Relaxed structures: Fm-3m Cu(111) on Fm-3m ThSe(100)

10 cells of Cu(111) on 3 of ThSe(100), with [1-21] along [011]; the film is strained by −0.4% and −4.1% in the plane and +1.5% along its normal. The learned potential PET-MAD placed the film on the substrate, for up to three pairs of terminations. DFT then relaxed up to 6 Å on each side of the interface, with the rest of the substrate held and the rest of the film rigid, and the same atoms of each slab alone.

The interface (Cu60Se12Th12), relaxed in r2SCAN+rVV10:
84
Lattice="4.1905 0 0 0 12.5716 0 0 0 35.84" pbc="T T F"
Se 0.02 4.12 6.685
Se 0.02 8.31 6.685
Se 0.02 12.501 6.685
Th 2.115 2.022 7.292
Th 2.115 6.213 7.292
Th 2.115 10.403 7.292
Th 0.011 4.158 9.78
Th 0.011 8.348 9.78
Th 0.011 12.539 9.78
Se 2.107 2.063 10.146
Se 2.107 6.253 10.146
Se 2.107 10.444 10.146
Se 4.153 4.175 12.887
Se 4.156 8.364 12.879
Se 4.153 12.553 12.89
Th 2.055 2.078 13.103
Th 2.058 6.274 13.078
Th 2.057 10.454 13.08
Se 2.007 6.277 15.998
Se 2.009 10.479 16.008
Th 4.098 0.002 16.071
Se 2.012 2.09 16.063
Th 4.1 4.176 16.066
Th 4.107 8.381 16.053
Cu 1.694 5.941 18.647
Cu 1.707 0.906 18.704
Cu 1.708 3.455 18.717
Cu 1.708 8.465 18.745
Cu 1.697 10.998 18.655
Cu 3.807 2.182 18.753
Cu 3.797 4.695 18.846
Cu 3.798 7.214 18.797
Cu 3.8 9.723 18.785
Cu 3.798 12.239 18.857
Cu 1.07 2.18 20.816
Cu 1.074 4.704 20.841
Cu 1.071 7.199 20.828
Cu 1.071 9.736 20.825
Cu 1.075 12.235 20.844
Cu 3.15 0.938 20.859
Cu 3.151 3.427 20.858
Cu 3.144 5.96 20.861
Cu 3.154 8.47 20.859
Cu 3.145 10.973 20.861
Cu 0.434 0.926 22.913
Cu 2.526 2.182 22.938
Cu 0.435 3.438 22.912
Cu 2.529 4.695 22.933
Cu 0.433 5.954 22.921
Cu 2.527 7.213 22.935
Cu 0.436 8.468 22.908
Cu 2.527 9.723 22.936
Cu 0.434 10.982 22.92
Cu 2.529 12.241 22.933
Cu 1.882 0.925 25.015
Cu 3.977 2.182 25.015
Cu 1.882 3.439 25.015
Cu 3.977 4.696 25.015
Cu 1.882 5.953 25.015
Cu 3.977 7.211 25.015
Cu 1.882 8.468 25.015
Cu 3.977 9.725 25.015
Cu 1.882 10.982 25.015
Cu 3.977 12.239 25.015
Cu 3.304 0.919 27.07
Cu 1.209 2.176 27.07
Cu 3.304 3.434 27.07
Cu 1.209 4.691 27.07
Cu 3.304 5.948 27.07
Cu 1.209 7.205 27.07
Cu 3.304 8.462 27.07
Cu 1.209 9.719 27.07
Cu 3.304 10.976 27.07
Cu 1.209 12.234 27.07
Cu 0.54 0.919 29.129
Cu 2.635 2.176 29.129
Cu 0.54 3.433 29.129
Cu 2.635 4.691 29.129
Cu 0.54 5.948 29.129
Cu 2.635 7.205 29.129
Cu 0.54 8.462 29.129
Cu 2.635 9.719 29.129
Cu 0.54 10.976 29.129
Cu 2.635 12.233 29.129

The strained slab of Fm-3m Cu(111) alone (Cu60), relaxed in r2SCAN+rVV10:
60
Lattice="4.1905 0 0 0 12.5716 0 0 0 24" pbc="T T F"
Cu 1.71 0.918 6.789
Cu 3.805 2.175 6.788
Cu 1.71 3.432 6.789
Cu 3.805 4.689 6.788
Cu 1.71 5.946 6.788
Cu 3.805 7.204 6.788
Cu 1.71 8.461 6.788
Cu 3.805 9.718 6.788
Cu 1.71 10.975 6.789
Cu 3.805 12.232 6.788
Cu 3.169 0.917 8.862
Cu 1.074 2.175 8.862
Cu 3.169 3.432 8.862
Cu 1.074 4.689 8.862
Cu 3.169 5.946 8.861
Cu 1.074 7.203 8.861
Cu 3.169 8.46 8.862
Cu 1.074 9.717 8.862
Cu 3.169 10.975 8.862
Cu 1.074 12.232 8.862
Cu 0.455 0.917 10.943
Cu 2.551 2.174 10.942
Cu 0.455 3.432 10.943
Cu 2.551 4.689 10.942
Cu 0.455 5.946 10.942
Cu 2.55 7.203 10.942
Cu 0.455 8.46 10.942
Cu 2.551 9.717 10.942
Cu 0.456 10.974 10.943
Cu 2.551 12.232 10.942
Cu 1.894 0.917 13.033
Cu 3.989 2.174 13.033
Cu 1.894 3.431 13.033
Cu 3.989 4.689 13.033
Cu 1.894 5.946 13.033
Cu 3.989 7.203 13.033
Cu 1.894 8.46 13.033
Cu 3.989 9.717 13.033
Cu 1.894 10.974 13.033
Cu 3.989 12.232 13.033
Cu 3.316 0.911 15.089
Cu 1.221 2.169 15.089
Cu 3.316 3.426 15.089
Cu 1.221 4.683 15.089
Cu 3.316 5.94 15.089
Cu 1.221 7.197 15.089
Cu 3.316 8.454 15.089
Cu 1.221 9.712 15.089
Cu 3.316 10.969 15.089
Cu 1.221 12.226 15.089
Cu 0.552 0.911 17.148
Cu 2.647 2.168 17.148
Cu 0.552 3.426 17.148
Cu 2.647 4.683 17.148
Cu 0.552 5.94 17.148
Cu 2.647 7.197 17.148
Cu 0.552 8.454 17.148
Cu 2.647 9.711 17.148
Cu 0.552 10.969 17.148
Cu 2.647 12.226 17.148
